Relaxed structures from a DFT study of the aqueous cleavage of the Si-H bond of SiH2(SiH3)-H (a cluster model of silicon) by HF2⁻; 3 further explicit waters

They can include metastable forms and fragments. Learned potentials proposed many of the starting structures.

The reactants' complex (2 F, 13 H, 3 O and 2 Si atoms, charge -1, singlet), relaxed in B3LYP-D4 in a continuum of water:
20
pbc="F F F"
Si 0.297 -2.722 1.03
Si -1.45 -1.373 0.233
H -1.27 0.043 0.634
F -0.066 2.695 1.747
F -1.155 3.145 -0.211
O 1.826 0.748 1.396
O -0.5 1.587 -2.237
O 1.727 0.247 -1.366
H 1.567 -2.438 0.314
H -0.046 -4.155 0.821
H 0.507 -2.501 2.485
H -1.523 -1.444 -1.251
H -2.744 -1.858 0.785
H -0.601 2.914 0.794
H 1.142 1.438 1.53
H 1.786 0.544 0.435
H -0.781 2.161 -1.478
H -1.24 0.977 -2.379
H 0.905 0.684 -1.704
H 1.619 -0.692 -1.577

The products' complex (2 F, 13 H, 3 O and 2 Si atoms, charge -1, singlet), relaxed in B3LYP-D4 in a continuum of water:
20
pbc="F F F"
Si -1.418 0.011 -0.887
Si -0.521 0.33 1.268
H -4.177 -1.061 1.085
F -0.573 -1.419 1.649
F -0.405 2.108 0.862
O 1.511 -2.53 0.156
O 1.814 2.319 -0.671
O 2.439 -0.317 -1.326
H -2.746 0.684 -0.992
H -1.626 -1.414 -1.271
H -0.561 0.626 -1.94
H 0.939 0.336 1.538
H -1.439 0.642 2.394
H -3.666 -1.59 1.282
H 1.816 -1.735 -0.335
H 2.522 2.701 -0.132
H 1.018 2.331 -0.091
H 0.771 -2.211 0.709
H 2.201 0.607 -1.072
H 2.1 -0.416 -2.228

An intermediate (2 F, 13 H, 3 O and 2 Si atoms, charge -1, singlet), relaxed in B3LYP-D4 in a continuum of water:
20
pbc="F F F"
Si -1.38 0.358 -2.869
Si 0.663 0.665 -1.574
H 1.428 1.294 -2.687
F 2.275 0.895 -0.526
F 0.14 1.388 2.761
O 0.408 -2.139 1.41
O 1.916 0.079 1.884
O -1.68 -0.357 1.663
H -2.505 -0.292 -2.111
H -2.002 1.621 -3.402
H -1.24 -0.505 -4.093
H 0.009 1.533 -0.554
H 0.828 -0.793 -1.308
H 0.963 0.823 2.372
H -0.417 -1.596 1.463
H 0.518 -2.328 0.465
H 1.476 -0.801 1.735
H 2.111 0.416 0.959
H -2.364 -0.599 2.306
H -1.147 0.339 2.106
